Relaxed surfaces of TeTlInO6 (Cmmm)

Miller indices refer to the conventional cell with roughly a = 6.9 Å, b = 6.9 Å, c = 19.6 Å. A slab's termination, or an adsorbate's site, needn't be the most stable one. Unless it was free, the lattice is the bulk crystal's, which may come from another functional.

A (110) slab (12 In, 72 O, 12 Te and 12 Tl atoms), relaxed in r2SCAN+rVV10 with the first 48 atoms held:
108
Lattice="4.8409 0 0 0 19.6046 0 0 0 28.625" pbc="T T F"
O 3.951 1.477 11.577
O 3.939 8.351 11.589
O 3.939 11.254 11.589
O 3.951 18.127 11.577
O 3.785 5.046 11.743
O 3.785 14.559 11.743
O 1.354 0 12.041
O 1.375 9.802 12.062
O 1.533 3.553 12.22
O 1.516 6.48 12.202
O 1.516 13.124 12.202
O 1.533 16.051 12.22
Tl 2.421 1.67 13.107
Te 2.421 5.031 13.107
In 2.421 8.229 13.107
In 2.421 11.376 13.107
Te 2.421 14.574 13.107
Tl 2.421 17.934 13.107
O 3.308 3.553 13.995
O 3.326 6.48 14.012
O 3.326 13.124 14.012
O 3.308 16.051 13.995
O 3.487 0 14.174
O 3.466 9.802 14.153
O 1.057 5.046 14.471
O 1.057 14.559 14.471
O 0.891 1.477 14.637
O 0.902 8.351 14.626
O 0.902 11.254 14.626
O 0.891 18.127 14.637
Te 0.001 0 15.528
Tl 0.001 3.355 15.528
In 0.001 6.597 15.528
Te 0.001 9.802 15.528
In 0.001 13.007 15.528
Tl 0.001 16.25 15.528
O 3.951 1.477 16.418
O 3.939 8.351 16.43
O 3.939 11.254 16.43
O 3.951 18.127 16.418
O 3.785 5.046 16.584
O 3.785 14.559 16.584
O 1.355 0 16.882
O 1.376 9.802 16.903
O 1.516 6.48 17.043
O 1.516 13.124 17.043
O 1.533 3.553 17.06
O 1.533 16.051 17.06
O 2.069 0 6.921
O 1.998 9.802 7.081
O 1.568 3.632 7.285
O 1.646 6.397 7.28
O 1.646 13.207 7.28
O 1.568 15.972 7.285
Tl 2.413 1.698 8.069
Tl 2.413 17.907 8.069
In 2.404 8.207 8.219
In 2.404 11.397 8.219
Te 2.274 5.009 8.35
Te 2.274 14.595 8.35
O 3.453 3.586 8.969
O 3.453 16.019 8.969
O 3.437 6.42 9.065
O 3.437 13.184 9.065
O 3.595 0 9.246
O 3.592 9.802 9.27
O 0.963 1.497 9.788
O 1.079 5.024 9.775
O 0.961 8.318 9.814
O 0.961 11.286 9.814
O 1.079 14.581 9.775
O 0.963 18.107 9.788
Te 0.045 0 10.633
Tl 4.779 3.304 10.722
In 4.81 6.614 10.722
Te 0.033 9.802 10.674
In 4.81 12.991 10.722
Tl 4.779 16.301 10.722
Tl 2.35 1.711 17.943
In 2.397 8.2 17.889
In 2.397 11.405 17.889
Tl 2.35 17.894 17.943
Te 2.459 5.016 17.98
Te 2.459 14.588 17.98
O 3.387 3.529 18.832
O 3.387 6.51 18.827
O 3.491 9.802 18.846
O 3.387 13.095 18.827
O 3.387 16.076 18.832
O 3.501 0 18.883
O 1.186 5.038 19.381
O 1.186 14.567 19.381
O 1.041 8.397 19.536
O 1.041 11.208 19.536
O 0.995 1.432 19.709
O 0.995 18.173 19.709
Te 4.724 9.802 20.243
Te 4.66 0 20.334
In 0.026 6.596 20.352
In 0.026 13.008 20.352
Tl 4.766 3.298 20.651
Tl 4.766 16.306 20.651
O 4.093 8.402 21.303
O 4.093 11.202 21.303
O 3.956 1.361 21.416
O 3.956 18.244 21.416
O 4.442 5.058 21.625
O 4.442 14.547 21.625

A (100) slab (12 In, 72 O, 12 Te and 12 Tl atoms), relaxed in r2SCAN+rVV10:
108
Lattice="6.8457 0 0 0 19.6046 0 0 0 25.1361" pbc="T T F"
O 0 0 7.244
O 0 9.802 7.312
O 3.423 3.542 7.811
O 3.423 16.062 7.811
O 3.423 6.52 7.887
O 3.423 13.085 7.887
O 1.406 5.039 8.943
O 5.44 5.039 8.943
O 1.406 14.565 8.943
O 5.44 14.565 8.943
Te 0 0 9.036
Te 3.423 5.002 8.992
Te 3.423 14.603 8.992
Tl 0 3.338 9.091
Te 0 9.802 9.112
Tl 0 16.267 9.091
O 1.293 1.534 9.155
O 5.553 1.534 9.155
Tl 3.423 1.783 9.203
In 0 6.607 9.229
O 1.312 8.306 9.223
O 5.534 8.306 9.223
O 1.312 11.298 9.223
O 5.534 11.298 9.223
In 0 12.997 9.229
Tl 3.423 17.821 9.203
O 1.293 18.071 9.155
O 5.553 18.071 9.155
In 3.423 8.075 9.33
In 3.423 11.529 9.33
O 3.423 3.636 10.395
O 3.423 15.969 10.395
O 3.423 6.33 10.464
O 3.423 13.274 10.464
O 3.423 0 10.619
O 3.423 9.802 10.597
O 0 0 10.982
O 0 9.802 11.087
O 0 3.541 11.296
O 0 6.466 11.313
O 0 13.139 11.313
O 0 16.064 11.296
Te 3.423 0 12.568
O 2.166 1.477 12.568
O 4.679 1.477 12.568
Tl 0 1.646 12.568
Tl 3.423 3.369 12.568
Te 0 4.984 12.568
O 1.911 5.025 12.568
O 4.935 5.025 12.568
In 3.423 6.541 12.568
In 0 8.227 12.568
O 2.161 8.344 12.568
O 4.685 8.344 12.568
Te 3.423 9.802 12.568
O 2.161 11.261 12.568
O 4.685 11.261 12.568
In 0 11.377 12.568
In 3.423 13.063 12.568
Te 0 14.621 12.568
O 1.911 14.58 12.568
O 4.935 14.58 12.568
Tl 3.423 16.236 12.568
Tl 0 17.958 12.568
O 2.166 18.128 12.568
O 4.679 18.128 12.568
O 0 3.541 13.84
O 0 6.466 13.823
O 0 13.139 13.823
O 0 16.064 13.84
O 0 9.802 14.05
O 0 0 14.154
O 3.423 0 14.517
O 3.423 9.802 14.539
O 3.423 3.636 14.741
O 3.423 6.33 14.672
O 3.423 13.274 14.672
O 3.423 15.969 14.741
In 3.423 8.075 15.806
In 3.423 11.529 15.806
Tl 3.423 1.783 15.933
In 0 6.607 15.907
O 1.312 8.306 15.913
O 5.534 8.306 15.913
O 1.312 11.298 15.913
O 5.534 11.298 15.913
In 0 12.997 15.907
Tl 3.423 17.821 15.933
O 1.293 1.534 15.982
O 5.553 1.534 15.982
Tl 0 3.338 16.046
Te 0 9.802 16.024
Tl 0 16.267 16.046
O 1.293 18.071 15.982
O 5.553 18.071 15.982
Te 0 0 16.1
Te 3.423 5.002 16.144
Te 3.423 14.603 16.144
O 1.406 5.039 16.193
O 5.44 5.039 16.193
O 1.406 14.565 16.193
O 5.44 14.565 16.193
O 3.423 6.52 17.249
O 3.423 13.085 17.249
O 3.423 3.542 17.325
O 3.423 16.062 17.325
O 0 9.802 17.824
O 0 0 17.892

A (010) slab (12 In, 72 O, 12 Te and 12 Tl atoms), relaxed in r2SCAN+rVV10:
108
Lattice="6.8465 0 0 0 19.6046 0 0 0 25.1039" pbc="T T F"
O 0 4.92 7.276
O 0 14.685 7.276
O 3.423 1.487 7.78
O 3.423 18.117 7.78
O 3.423 8.31 7.882
O 3.423 11.295 7.882
O 1.415 0 8.865
Te 3.423 0 8.942
O 5.431 0 8.865
O 1.394 9.802 8.978
Te 3.423 9.802 9.009
O 5.452 9.802 8.978
Tl 0 1.675 9.086
Te 0 5.008 9.069
O 1.312 6.507 9.142
O 5.534 6.507 9.142
O 1.312 13.098 9.142
O 5.534 13.098 9.142
Te 0 14.597 9.069
Tl 0 17.93 9.086
Tl 3.423 3.207 9.199
O 1.294 3.476 9.239
O 5.553 3.476 9.239
In 0 8.203 9.202
In 0 11.402 9.202
O 1.294 16.128 9.239
O 5.553 16.128 9.239
Tl 3.423 16.397 9.199
In 3.423 6.719 9.3
In 3.423 12.885 9.3
O 3.423 1.351 10.369
O 3.423 18.253 10.369
O 3.423 8.461 10.454
O 3.423 11.144 10.454
O 3.423 5.031 10.594
O 3.423 14.574 10.594
O 0 5.043 11.027
O 0 14.562 11.027
O 0 1.46 11.282
O 0 8.338 11.295
O 0 11.267 11.295
O 0 18.145 11.282
Te 0 0 12.552
O 1.91 0 12.552
O 4.937 0 12.552
Tl 3.423 1.629 12.552
Tl 0 3.33 12.552
O 2.175 3.542 12.552
O 4.672 3.542 12.552
Te 3.423 5.014 12.552
O 2.152 6.476 12.552
O 4.694 6.476 12.552
In 0 6.559 12.552
In 3.423 8.253 12.552
Te 0 9.802 12.552
O 1.917 9.802 12.552
O 4.929 9.802 12.552
In 3.423 11.352 12.552
In 0 13.046 12.552
O 2.152 13.129 12.552
O 4.694 13.129 12.552
Te 3.423 14.59 12.552
O 2.175 16.062 12.552
O 4.672 16.062 12.552
Tl 0 16.274 12.552
Tl 3.423 17.976 12.552
O 0 1.46 13.822
O 0 8.338 13.809
O 0 11.267 13.809
O 0 18.145 13.822
O 0 5.043 14.077
O 0 14.562 14.077
O 3.423 5.031 14.51
O 3.423 14.574 14.51
O 3.423 1.351 14.734
O 3.423 8.461 14.65
O 3.423 11.144 14.65
O 3.423 18.253 14.734
In 3.423 6.719 15.804
In 3.423 12.885 15.804
Tl 3.423 3.207 15.905
O 1.294 3.476 15.865
O 5.553 3.476 15.865
In 0 8.203 15.902
In 0 11.402 15.902
O 1.294 16.128 15.865
O 5.553 16.128 15.865
Tl 3.423 16.397 15.905
Tl 0 1.675 16.018
Te 0 5.008 16.035
O 1.312 6.507 15.962
O 5.534 6.507 15.962
O 1.312 13.098 15.962
O 5.534 13.098 15.962
Te 0 14.597 16.035
Tl 0 17.93 16.018
O 1.394 9.802 16.126
Te 3.423 9.802 16.095
O 5.452 9.802 16.126
O 1.415 0 16.238
Te 3.423 0 16.162
O 5.431 0 16.238
O 3.423 8.31 17.222
O 3.423 11.295 17.222
O 3.423 1.487 17.324
O 3.423 18.117 17.324
O 0 4.92 17.827
O 0 14.685 17.827

A (112) slab (12 In, 72 O, 12 Te and 12 Tl atoms), relaxed in r2SCAN+rVV10:
108
Lattice="4.8409 0 0 -0.001 21.865 0 0 0 26.102" pbc="T T F"
O 3.611 2.912 7.117
O 3.555 19.224 7.147
O 0.715 1.021 7.235
O 3.603 8.471 7.299
O 3.695 13.851 7.32
O 1.667 17.346 7.268
O 1.633 6.59 7.353
O 0.789 11.981 7.372
Tl 4.502 21.026 7.415
Tl 2.688 4.722 7.457
In 4.653 10.145 7.708
In 2.637 15.523 7.68
O 0.92 3.823 8.447
O 1.378 20.116 8.493
Te 4.733 2.186 8.558
O 1.473 9.368 8.645
Te 2.434 18.492 8.589
Te 2.501 7.709 8.684
Te 4.81 13.089 8.693
O 0.998 14.749 8.663
O 3.564 0.652 8.777
O 3.616 6.148 8.884
O 3.683 11.519 8.948
O 3.614 16.947 8.868
O 3.712 3.247 9.87
O 3.438 19.564 9.898
O 1.06 1.578 9.974
O 3.494 8.726 10.048
O 1.255 17.828 9.987
O 1.272 7.108 10.063
O 1.212 12.451 10.063
O 3.821 14.104 10.062
Tl 2.198 21.506 10.083
Tl 0.156 5.13 10.159
In 0.081 15.997 10.208
In 2.349 10.585 10.251
Tl 4.744 18.881 11.536
Tl 2.528 2.519 11.579
In 4.833 8.025 11.593
O 0.905 9.99 11.626
In 2.433 13.433 11.58
O 1.475 15.367 11.626
O 3.579 0.577 11.712
O 1.517 4.55 11.687
O 0.987 20.855 11.722
O 3.752 6.189 11.8
O 3.489 11.571 11.816
O 3.718 16.916 11.759
O 0.958 1.685 12.904
O 1.484 7.234 12.942
O 0.942 12.623 12.936
O 1.44 17.998 12.902
Te 2.391 16.314 13.038
Te 0 0 13.051
Te 2.449 5.551 13.064
Te -0.001 10.933 13.051
O 3.4 3.867 13.2
O 3.898 9.242 13.166
O 3.356 14.631 13.16
O 3.882 20.18 13.198
O 1.122 4.949 14.343
O 1.351 10.294 14.286
O 1.088 15.676 14.302
O 3.852 1.01 14.38
O 3.323 17.315 14.415
O 1.26 21.288 14.39
O 3.365 6.498 14.476
In 2.407 8.432 14.522
O 3.935 11.875 14.476
In 0.007 13.84 14.509
Tl 2.312 19.346 14.523
Tl 0.096 2.984 14.566
In 4.759 5.868 15.894
In 2.491 11.28 15.851
Tl 4.684 16.735 15.943
Tl 2.642 0.359 16.019
O 1.019 7.761 16.04
O 3.628 9.414 16.039
O 3.568 14.757 16.039
O 3.585 4.037 16.115
O 1.346 13.139 16.054
O 3.78 20.287 16.128
O 1.402 2.301 16.204
O 1.128 18.618 16.232
O 1.226 4.918 17.234
O 1.157 10.346 17.154
O 1.224 15.717 17.218
O 1.276 21.213 17.325
O 3.842 7.116 17.439
Te 0.03 8.776 17.409
Te 2.339 14.156 17.418
Te 2.406 3.373 17.513
O 3.367 12.497 17.457
Te 0.107 19.679 17.544
O 3.462 1.749 17.609
O 3.92 18.042 17.655
In 2.203 6.342 18.422
In 0.187 11.72 18.394
Tl 2.152 17.143 18.645
Tl 0.337 0.84 18.687
O 4.051 9.884 18.73
O 3.207 15.275 18.749
O 3.173 4.519 18.834
O 1.145 8.014 18.782
O 1.237 13.394 18.803
O 4.125 20.844 18.867
O 1.285 2.641 18.955
O 1.229 18.953 18.985
